Relaxed crystal structures

Sr2Pd12P7 (P-3), relaxed in r2SCAN:
{"group": "P-3", "cell": {"a": 9.765, "c": 4.082}, "sites": [["Sr", "2d", "1/3", "2/3", 0.2491], ["Pd", "6g", 0.0576, 0.4352, 0.7487], ["Pd", "6g", 0.1021, 0.2462, 0.2629], ["P", "1a", 0, 0, 0], ["P", "6g", 0.1119, 0.7036, 0.7473]]}

PdPS (Pbcn), relaxed in r2SCAN:
{"group": "Pbcn", "cell": {"a": 13.832, "b": 5.691, "c": 5.712}, "sites": [["Pd", "8d", 0.1096, 0.2531, 0.1578], ["P", "8d", 0.0794, 0.6307, 0.2799], ["S", "8d", 0.1486, 0.8635, 0.0448]]}

Pd4P5S3 (P21), relaxed in r2SCAN:
{"group": "P2_1", "cell": {"a": 5.775, "b": 12.724, "c": 5.751, "beta": 90.09}, "sites": [["Pd", "2a", 0.1816, 0.1169, -0.018], ["Pd", "2a", 0.6905, 0.1131, 0.4784], ["Pd", "2a", 0.366, 0.8786, -0.0092], ["Pd", "2a", 0.868, 0.8699, 0.4753], ["P", "2a", 0.3059, 0.0834, 0.3637], ["P", "2a", 0.8106, 0.0822, 0.1033], ["P", "2a", 0.2454, 0.9134, 0.3652], ["P", "2a", 0.7437, 0.9114, 0.1026], ["P", "2a", 0.0614, 0.158, 0.6037], ["S", "2a", 0.5683, 0.1476, 0.8664], ["S", "2a", 0.4764, 0.8406, 0.6009], ["S", "2a", 0.9786, 0.8394, 0.8715]]}

Pd12P11S13 (P1), relaxed in r2SCAN:
{"group": "P1", "cell": {"a": 8.087, "b": 12.805, "c": 7.933, "alpha": 117.6, "beta": 88.96, "gamma": 71.32}, "sites": [["Pd", "1a", 0.1781, 0.0349, 0.2197], ["Pd", "1a", 0.5129, 0.369, 0.2218], ["Pd", "1a", 0.8458, 0.7005, 0.2187], ["Pd", "1a", 0.6771, 0.038, 0.2237], ["Pd", "1a", 0.0082, 0.3703, 0.2202], ["Pd", "1a", 0.3414, 0.7037, 0.2191], ["Pd", "1a", 0.8139, 0.9572, 0.7844], ["Pd", "1a", 0.4816, 0.622, 0.7818], ["Pd", "1a", 0.1488, 0.2891, 0.7829], ["Pd", "1a", 0.3183, 0.9552, 0.7876], ["Pd", "1a", 0.9856, 0.6196, 0.7812], ["Pd", "1a", 0.653, 0.2869, 0.7824], ["P", "1a", 0.816, 0.264, 0.1617], ["P", "1a", 0.1497, 0.5962, 0.1594], ["P", "1a", 0.4737, 0.1864, 0.1646], ["P", "1a", 0.8084, 0.5167, 0.1598], ["P", "1a", 0.138, 0.8508, 0.1612], ["P", "1a", 0.5108, 0.0627, 0.8458], ["P", "1a", 0.1769, 0.7268, 0.8421], ["P", "1a", 0.8454, 0.3932, 0.8411], ["P", "1a", 0.5193, 0.8033, 0.8342], ["P", "1a", 0.1867, 0.4726, 0.8407], ["P", "1a", 0.8527, 0.1406, 0.8431], ["S", "1a", 0.4855, 0.9264, 0.1611], ["S", "1a", 0.5357, 0.8172, 0.3011], ["S", "1a", 0.8704, 0.1491, 0.2936], ["S", "1a", 0.201, 0.4863, 0.2981], ["S", "1a", 0.2172, 0.2295, 0.3007], ["S", "1a", 0.5498, 0.5619, 0.2981], ["S", "1a", 0.8839, 0.8946, 0.3036], ["S", "1a", 0.4602, 0.1715, 0.7043], ["S", "1a", 0.1258, 0.8388, 0.7051], ["S", "1a", 0.7934, 0.5038, 0.7029], ["S", "1a", 0.7763, 0.7647, 0.7096], ["S", "1a", 0.445, 0.4289, 0.704], ["S", "1a", 0.1122, 0.0962, 0.7066]]}

Pd18P23S13 (P1), relaxed in r2SCAN:
{"group": "P1", "cell": {"a": 8.173, "b": 12.943, "c": 9.832, "alpha": 95.24, "beta": 94.4, "gamma": 71.37}, "sites": [["Pd", "1a", 0, 0, 0], ["Pd", "1a", 0.3336, 0.3332, -0.0016], ["Pd", "1a", 0.6669, 0.6663, -0.0025], ["Pd", "1a", 0.5004, -0.0001, -0.0011], ["Pd", "1a", 0.8339, 0.333, -0.0017], ["Pd", "1a", 0.1671, 0.6666, -0.002], ["Pd", "1a", 0.9561, 0.9543, 0.3005], ["Pd", "1a", 0.2888, 0.2901, 0.3027], ["Pd", "1a", 0.6199, 0.6227, 0.3032], ["Pd", "1a", 0.4605, 0.9534, 0.3025], ["Pd", "1a", 0.7932, 0.2891, 0.3033], ["Pd", "1a", 0.1248, 0.6207, 0.3028], ["Pd", "1a", 0.0468, 0.0443, 0.6928], ["Pd", "1a", 0.7136, 0.711, 0.6929], ["Pd", "1a", 0.3801, 0.3776, 0.6931], ["Pd", "1a", 0.5423, 0.0468, 0.6943], ["Pd", "1a", 0.2089, 0.7134, 0.693], ["Pd", "1a", 0.8752, 0.3801, 0.6925], ["P", "1a", 0.7106, 0.0839, 0.0349], ["P", "1a", 0.0439, 0.4188, 0.039], ["P", "1a", 0.3775, 0.7517, 0.0395], ["P", "1a", 0.7112, 0.8342, 0.0393], ["P", "1a", 0.0447, 0.1686, 0.0404], ["P", "1a", 0.3774, 0.5017, 0.039], ["P", "1a", 0.2899, 0.9143, 0.9575], ["P", "1a", 0.9568, 0.5812, 0.9567], ["P", "1a", 0.6231, 0.2489, 0.958], ["P", "1a", 0.2893, 0.1649, 0.9573], ["P", "1a", 0.9564, 0.8312, 0.9571], ["P", "1a", 0.6231, 0.4979, 0.9569], ["P", "1a", 0.0754, 0.4535, 0.2628], ["P", "1a", 0.4081, 0.7871, 0.2631], ["P", "1a", 0.75, 0.8638, 0.2634], ["P", "1a", 0.0836, 0.2011, 0.2638], ["P", "1a", 0.4134, 0.5343, 0.2628], ["P", "1a", 0.2588, 0.8805, 0.7333], ["P", "1a", 0.9258, 0.547, 0.733], ["P", "1a", 0.5924, 0.2138, 0.7337], ["P", "1a", 0.2528, 0.1335, 0.7334], ["P", "1a", 0.9201, 0.7999, 0.733], ["P", "1a", 0.5864, 0.4668, 0.733], ["S", "1a", 0.7369, 0.1207, 0.2599], ["S", "1a", 0.5104, 0.1257, 0.3532], ["S", "1a", 0.8458, 0.4576, 0.3538], ["S", "1a", 0.1772, 0.793, 0.3534], ["S", "1a", 0.1666, 0.0499, 0.3546], ["S", "1a", 0.4975, 0.3849, 0.357], ["S", "1a", 0.8318, 0.714, 0.3565], ["S", "1a", 0.4891, 0.8756, 0.6422], ["S", "1a", 0.1559, 0.5421, 0.6412], ["S", "1a", 0.8219, 0.2087, 0.6411], ["S", "1a", 0.8356, 0.9522, 0.6415], ["S", "1a", 0.5025, 0.6188, 0.641], ["S", "1a", 0.1692, 0.2853, 0.6412]]}

Pd6P5S7 (P1), relaxed in r2SCAN:
{"group": "P1", "cell": {"a": 8.029, "b": 12.715, "c": 8.092, "alpha": 115.94, "beta": 88.43, "gamma": 71.23}, "sites": [["Pd", "1a", 0.1781, 0.0349, 0.2197], ["Pd", "1a", 0.5122, 0.3625, 0.2037], ["Pd", "1a", 0.8432, 0.7008, 0.2147], ["Pd", "1a", 0.6754, 0.0403, 0.2328], ["Pd", "1a", 0.0091, 0.3654, 0.202], ["Pd", "1a", 0.3451, 0.7005, 0.2061], ["Pd", "1a", 0.8187, 0.9525, 0.7736], ["Pd", "1a", 0.4898, 0.6124, 0.7499], ["Pd", "1a", 0.1511, 0.2914, 0.7835], ["Pd", "1a", 0.3263, 0.9489, 0.7637], ["Pd", "1a", 0.989, 0.6192, 0.7641], ["Pd", "1a", 0.6552, 0.2883, 0.781], ["P", "1a", 0.817, 0.2587, 0.1443], ["P", "1a", 0.1499, 0.5943, 0.1432], ["P", "1a", 0.4746, 0.1805, 0.1563], ["P", "1a", 0.8071, 0.5146, 0.1426], ["P", "1a", 0.145, 0.8467, 0.1434], ["P", "1a", 0.514, 0.0596, 0.8433], ["P", "1a", 0.1827, 0.7256, 0.8272], ["P", "1a", 0.8474, 0.3944, 0.8337], ["S", "1a", 0.5419, 0.789, 0.7924], ["P", "1a", 0.1856, 0.4756, 0.8367], ["P", "1a", 0.8557, 0.1383, 0.8387], ["S", "1a", 0.4808, 0.9371, 0.1967], ["S", "1a", 0.5273, 0.8226, 0.3242], ["S", "1a", 0.8714, 0.1451, 0.2805], ["S", "1a", 0.2002, 0.4812, 0.2795], ["S", "1a", 0.2137, 0.2277, 0.2925], ["S", "1a", 0.5513, 0.5542, 0.2804], ["S", "1a", 0.8907, 0.8902, 0.2921], ["S", "1a", 0.4631, 0.1747, 0.7111], ["S", "1a", 0.1324, 0.8352, 0.6874], ["S", "1a", 0.8032, 0.4976, 0.6824], ["S", "1a", 0.7935, 0.751, 0.6551], ["S", "1a", 0.4469, 0.4299, 0.7001], ["S", "1a", 0.116, 0.0985, 0.7071]]}
